Relaxed surfaces of Zr3N4 (Fd-3m)

Miller indices refer to the conventional cell with roughly a = 9.1 Å. A slab's termination, or an adsorbate's site, needn't be the most stable one. Unless it was free, the lattice is the bulk crystal's, which may come from another functional.

A (100) slab (48 N and 36 Zr atoms), relaxed in r2SCAN with the first 30 atoms held:
84
Lattice="6.4616 0 0 0 12.9232 0 0 0 28.7072" pbc="T T F"
Zr 3.231 1.615 12.069
Zr 3.231 8.077 12.069
N 0 3.333 13.139
N 0 6.359 13.139
N 0 9.795 13.139
N 0 12.821 13.139
Zr 1.615 4.846 13.211
Zr 4.846 4.846 13.211
Zr 1.615 11.308 13.211
Zr 4.846 11.308 13.211
N 3.231 3.333 13.284
N 3.231 6.359 13.284
N 3.231 9.795 13.284
N 3.231 12.821 13.284
Zr 0 1.615 14.354
Zr 0 8.077 14.354
N 1.718 4.846 15.423
N 4.744 4.846 15.423
N 1.718 11.308 15.423
N 4.744 11.308 15.423
Zr 3.231 0 15.496
Zr 3.231 3.231 15.496
Zr 3.231 6.462 15.496
Zr 3.231 9.692 15.496
N 1.718 1.615 15.568
N 4.744 1.615 15.568
N 1.718 8.077 15.568
N 4.744 8.077 15.568
Zr 0 4.846 16.638
Zr 0 11.308 16.638
N 3.231 3.028 8.647
N 3.231 6.664 8.647
N 3.231 9.767 8.554
N 3.231 12.849 8.554
Zr 1.674 1.64 8.769
Zr 4.787 1.64 8.769
N 0 2.83 8.779
N 0 6.862 8.779
Zr 1.674 8.052 8.769
Zr 4.788 8.052 8.769
N 0 9.8 8.787
N 0 12.815 8.787
Zr 1.674 11.308 8.921
Zr 4.787 11.308 8.921
Zr 3.231 4.846 9.67
Zr 0 3.282 10.823
Zr 0 6.411 10.823
N 1.536 1.608 10.854
N 4.926 1.608 10.854
N 1.536 8.085 10.854
N 4.926 8.085 10.854
Zr 0 0.056 11.049
N 1.521 4.846 10.97
N 4.941 4.846 10.97
Zr 0 9.636 11.049
N 1.438 11.308 10.964
N 5.024 11.308 10.964
N 3.231 0.032 17.682
N 3.231 9.661 17.682
Zr 1.621 1.547 17.765
Zr 4.841 1.547 17.765
N 3.231 2.976 17.812
N 0 3.122 17.798
N 0 6.57 17.798
N 3.231 6.717 17.812
Zr 1.621 8.145 17.766
Zr 4.841 8.145 17.765
N 0 0.054 17.911
N 0 9.638 17.911
Zr 3.231 11.308 19.034
N 1.51 1.809 19.912
N 4.952 1.809 19.912
Zr 3.231 3.243 19.851
Zr 0 3.305 19.874
Zr 0 6.387 19.874
Zr 3.231 6.45 19.851
N 1.51 7.883 19.912
N 4.952 7.883 19.912
Zr 0 9.755 19.988
Zr 0 12.86 19.988
N 1.654 4.846 20.137
N 4.808 4.846 20.137
N 1.424 11.308 20.098
N 5.037 11.308 20.098

A (100) slab (48 N and 36 Zr atoms), relaxed in r2SCAN:
84
Lattice="9.1381 0 0 0 9.1381 0 0 0 28.7072" pbc="T T F"
N 2.178 2.205 8.526
N 4.44 9.08 8.527
N 0.046 4.441 8.606
N 6.676 6.95 8.608
Zr 2.166 4.659 8.731
Zr 6.898 9.068 8.735
N 9.075 0.162 8.764
N 6.672 2.052 8.771
Zr 4.487 2.25 8.841
Zr 0.048 2.359 8.752
N 4.286 4.437 8.77
N 2.395 6.838 8.765
Zr 4.594 6.947 8.755
Zr 2.216 9.118 8.814
Zr 7.947 5.712 9.676
N 6.883 0.046 10.814
N 9.041 2.23 10.838
N 2.276 4.644 10.813
N 4.46 6.802 10.838
Zr 6.853 2.336 10.896
N 4.672 2.435 10.886
Zr 4.566 4.612 10.901
N 2.056 8.956 10.852
N 6.754 4.523 10.993
Zr 2.181 6.807 10.96
N 9.121 6.891 11.025
Zr 9.048 9.091 10.965
Zr 1.105 3.422 12.046
Zr 5.656 8.009 12.041
Zr 4.525 2.266 13.123
N 6.709 2.336 13.11
N 4.571 4.472 13.107
N 2.163 6.921 13.136
N 0.02 9.065 13.133
Zr 6.798 4.573 13.176
Zr 9.063 6.838 13.194
Zr 2.252 9.128 13.192
N 4.426 0.071 13.251
N 2.309 2.187 13.263
N 9.007 4.628 13.254
N 6.855 6.78 13.268
Zr 7.93 1.135 14.325
Zr 3.388 5.704 14.325
N 2.309 0.082 15.387
N 4.426 2.198 15.399
N 6.855 4.627 15.383
N 9.007 6.779 15.397
Zr 4.525 0.003 15.527
N 0.02 2.342 15.517
Zr 2.252 2.279 15.458
N 2.163 4.487 15.514
Zr 9.063 4.569 15.456
Zr 6.798 6.834 15.475
N 4.571 6.936 15.543
N 6.709 9.072 15.54
Zr 5.656 3.398 16.609
Zr 1.105 7.985 16.604
N 9.121 4.517 17.626
Zr 9.048 2.317 17.685
Zr 2.181 4.6 17.69
Zr 4.566 6.795 17.749
N 6.754 6.884 17.658
N 9.041 0.039 17.813
N 6.883 2.223 17.836
N 2.056 2.451 17.799
N 4.46 4.605 17.812
N 2.276 6.764 17.837
N 4.672 8.973 17.765
Zr 6.853 9.071 17.754
Zr 7.947 5.695 18.974
Zr 4.487 0.019 19.809
Zr 2.216 2.29 19.836
N 6.672 0.218 19.88
N 9.075 2.107 19.887
Zr 6.898 2.339 19.915
Zr 4.594 4.46 19.895
N 2.395 4.569 19.886
Zr 2.166 6.748 19.919
N 4.286 6.971 19.881
Zr 0.048 9.048 19.899
N 6.676 4.458 20.043
N 0.046 6.966 20.045
N 2.178 0.064 20.125
N 4.44 2.327 20.123

A (100) slab (24 N and 18 Zr atoms), relaxed in r2SCAN with the first 14 atoms held:
42
Lattice="6.4616 0 0 0 6.4616 0 0 0 27.6375" pbc="T T F"
N 1.615 1.718 12.069
Zr 0 3.231 12.142
Zr 3.231 3.231 12.142
N 1.615 4.744 12.069
N 4.846 1.718 12.214
N 4.846 4.744 12.214
Zr 1.615 0 13.284
Zr 4.846 1.615 14.426
N 3.333 3.231 14.354
N 6.359 3.231 14.354
Zr 4.846 4.846 14.426
N 3.333 0 14.499
N 6.359 0 14.499
Zr 1.615 3.231 15.568
N 4.846 1.477 7.587
N 4.846 4.984 7.587
Zr 3.303 0 7.679
Zr 6.389 0 7.679
N 1.615 1.302 7.713
N 1.615 5.159 7.713
Zr 4.846 3.231 8.655
N 0.096 0 9.816
N 3.135 0 9.816
Zr 1.615 1.641 9.778
Zr 1.615 4.821 9.778
N 0.099 3.231 9.969
N 3.132 3.231 9.969
Zr 4.846 0 10.96
Zr 3.255 0 16.643
Zr 6.437 0 16.643
N 4.846 1.491 16.684
N 4.846 4.971 16.684
N 1.615 1.505 16.814
N 1.615 4.956 16.814
Zr 4.846 3.231 17.9
Zr 1.615 1.708 18.869
Zr 1.615 4.754 18.869
N 0.12 0 18.988
N 3.111 0 18.988
N 0.152 3.231 19.017
N 3.079 3.231 19.017
Zr 4.846 0 19.913
